Relaxed structures: Pnma PtGe(001) on Fm-3m TiN(100)

3 cells of PtGe(001) on 7 of TiN(100), with [1-10] along [01-3]; the film is strained by +2.1% and −4.2% in the plane and +1.3% along its normal. The learned potential PET-MAD placed the film on the substrate, for up to three pairs of terminations. DFT then relaxed up to 6 Å on each side of the interface, with the rest of the substrate held and the rest of the film rigid, and the same atoms of each slab alone.

The interface (24 Ge, 42 N, 24 Pt and 42 Ti atoms), relaxed in r2SCAN+rVV10:
132
Lattice="2.9929 5.9858 0 -8.9787 2.9929 0 0 0 38.4" pbc="T T F"
N -8.977 2.993 7.321
N -5.984 2.993 7.321
N -2.991 2.993 7.321
N 0.001 2.993 7.321
N -5.984 5.985 7.321
N -2.991 5.985 7.321
N 0.001 5.985 7.321
Ti -1.496 1.494 7.503
Ti -7.482 4.487 7.503
Ti -4.489 4.487 7.503
Ti -1.496 4.487 7.503
Ti 1.497 4.487 7.503
Ti -4.489 7.48 7.503
Ti -1.496 7.48 7.503
N -1.497 1.495 9.484
Ti -5.988 2.991 9.504
Ti -2.995 2.991 9.504
Ti -0.002 2.991 9.504
N -7.482 4.488 9.484
N -4.49 4.488 9.484
N -1.497 4.488 9.484
N 1.496 4.488 9.484
Ti -5.988 5.984 9.504
Ti -2.995 5.984 9.504
Ti -0.002 5.984 9.504
Ti 2.991 5.984 9.504
N -4.49 7.481 9.484
N -1.497 7.481 9.484
Ti -1.499 1.496 11.584
N -5.986 2.992 11.614
N -2.993 2.992 11.614
N 0 2.992 11.614
Ti -7.485 4.489 11.584
Ti -4.492 4.489 11.584
Ti -1.499 4.489 11.584
Ti 1.494 4.489 11.584
N -5.986 5.984 11.614
N -2.993 5.985 11.614
N 0 5.984 11.614
N 2.992 5.984 11.614
Ti -4.492 7.482 11.584
Ti -1.499 7.482 11.584
N -4.489 1.502 13.709
N -1.502 1.498 13.685
Ti -5.997 2.992 13.718
Ti -2.996 3.001 13.731
Ti -0.004 2.993 13.723
N -7.48 4.495 13.679
N -4.49 4.492 13.688
N -1.495 4.496 13.694
N 1.495 4.489 13.708
Ti -5.978 5.996 13.732
Ti -2.987 5.996 13.724
Ti 0.001 5.987 13.749
Ti 2.993 5.984 13.73
N -4.49 7.484 13.69
Ti -4.479 1.501 15.838
Ti -1.492 1.504 15.796
N -5.98 3.002 15.825
N -0.005 2.995 15.815
Ti -7.492 4.486 15.788
Ti -4.486 4.502 15.803
Ti -1.508 4.496 15.808
Ti 1.478 4.485 15.844
N -5.99 5.989 15.845
N -2.987 5.999 15.849
N 0.001 5.99 15.848
N 2.983 5.983 15.85
Ti -4.482 7.49 15.794
N -2.996 3.002 15.852
N -7.516 4.501 17.818
N -1.515 1.504 17.908
Ti -0.068 2.913 17.863
Ti -8.94 3.023 17.88
Ti -6.04 3.024 17.881
Ti -2.985 3.072 17.88
N -4.446 4.521 17.882
N -1.5 4.488 17.925
Ti -5.941 5.972 17.876
Ti -3.03 5.986 17.908
Ti 0.049 6.009 17.88
N -4.508 7.484 17.926
N -4.478 1.528 17.99
N 1.512 4.478 18.04
Ge 0.943 4.16 20.004
Ge -1.44 7.296 19.995
Ge -6.203 4.217 20.17
Pt -1.869 4.893 20.608
Pt -3.885 7.835 20.629
Pt 0.176 1.83 20.673
Pt 0.623 6.272 21.151
Pt -4.186 3.3 21.39
Pt -6.217 6.294 21.391
Ge -1.744 2.74 21.879
Ge -3.752 5.737 21.928
Ge -5.824 8.747 21.917
Ge -5.858 2.385 22.972
Ge 1.14 2.37 23.016
Ge -0.85 5.37 22.95
Pt -3.203 1.764 23.671
Pt -5.224 4.779 23.708
Pt 1.706 4.801 23.688
Pt -2.75 6.308 24.329
Pt -7.765 3.296 24.365
Pt -0.778 3.325 24.358
Ge -1.342 0.875 25.061
Ge -3.325 3.847 25.05
Ge -5.345 6.86 25.052
Ge -6.207 4.218 26.08
Ge 0.776 4.218 26.08
Ge -1.219 7.211 26.08
Pt 0.187 1.808 26.773
Pt -1.809 4.801 26.773
Pt -3.804 7.793 26.773
Pt -4.306 3.292 27.423
Pt -6.301 6.285 27.423
Pt 0.682 6.285 27.423
Ge -1.77 2.703 28.104
Ge -3.765 5.696 28.104
Ge -5.76 8.688 28.104
Ge -5.824 2.403 29.198
Ge 1.16 2.403 29.198
Ge -0.836 5.396 29.198
Pt -3.278 1.817 29.803
Pt -5.273 4.81 29.803
Pt 1.71 4.81 29.803
Pt -7.803 3.268 30.322
Pt -0.82 3.268 30.322
Pt -2.815 6.261 30.322
Ge -1.298 0.919 31.081
Ge -3.293 3.912 31.081
Ge -5.289 6.905 31.081

The strained slab of Pnma PtGe(001) alone (24 Ge and 24 Pt atoms), relaxed in r2SCAN+rVV10:
48
Lattice="2.9929 5.9858 0 -8.9787 2.9929 0 0 0 25.6" pbc="T T F"
Ge -6.037 4.28 6.96
Ge -1.611 7.141 7.116
Ge 0.595 4.137 7.212
Pt 0.488 1.714 8.041
Pt -1.876 4.779 8.072
Pt -3.921 8.182 8.112
Pt -4.251 3.19 8.459
Pt -6.237 6.206 8.549
Pt 0.419 6.3 8.51
Ge 2.792 5.612 8.94
Ge -1.676 2.589 9.065
Ge -3.827 5.825 9.053
Ge -5.802 2.454 10.29
Ge -7.756 5.346 10.312
Ge -0.915 5.379 10.325
Pt -5.156 4.819 10.95
Pt -3.215 1.836 10.954
Pt 1.698 4.801 10.997
Pt -0.739 3.308 11.647
Pt -7.725 3.333 11.708
Pt -2.757 6.382 11.669
Ge -1.312 0.903 12.319
Ge -3.287 3.901 12.322
Ge -5.313 6.897 12.308
Ge -6.185 4.257 13.375
Ge 0.798 4.257 13.375
Ge -1.197 7.25 13.375
Pt 0.209 1.847 14.067
Pt -1.787 4.84 14.067
Pt -3.782 7.832 14.067
Pt -4.284 3.331 14.717
Pt -6.279 6.324 14.717
Pt 0.704 6.324 14.717
Ge -1.748 2.742 15.399
Ge -3.743 5.735 15.399
Ge -5.738 8.727 15.399
Ge -5.802 2.442 16.492
Ge 1.182 2.442 16.492
Ge -0.813 5.435 16.492
Pt -3.256 1.856 17.097
Pt -5.251 4.848 17.097
Pt 1.732 4.848 17.097
Pt -7.781 3.307 17.616
Pt -0.798 3.307 17.616
Pt -2.793 6.3 17.616
Ge -1.276 0.958 18.376
Ge -3.271 3.951 18.376
Ge -5.267 6.944 18.376
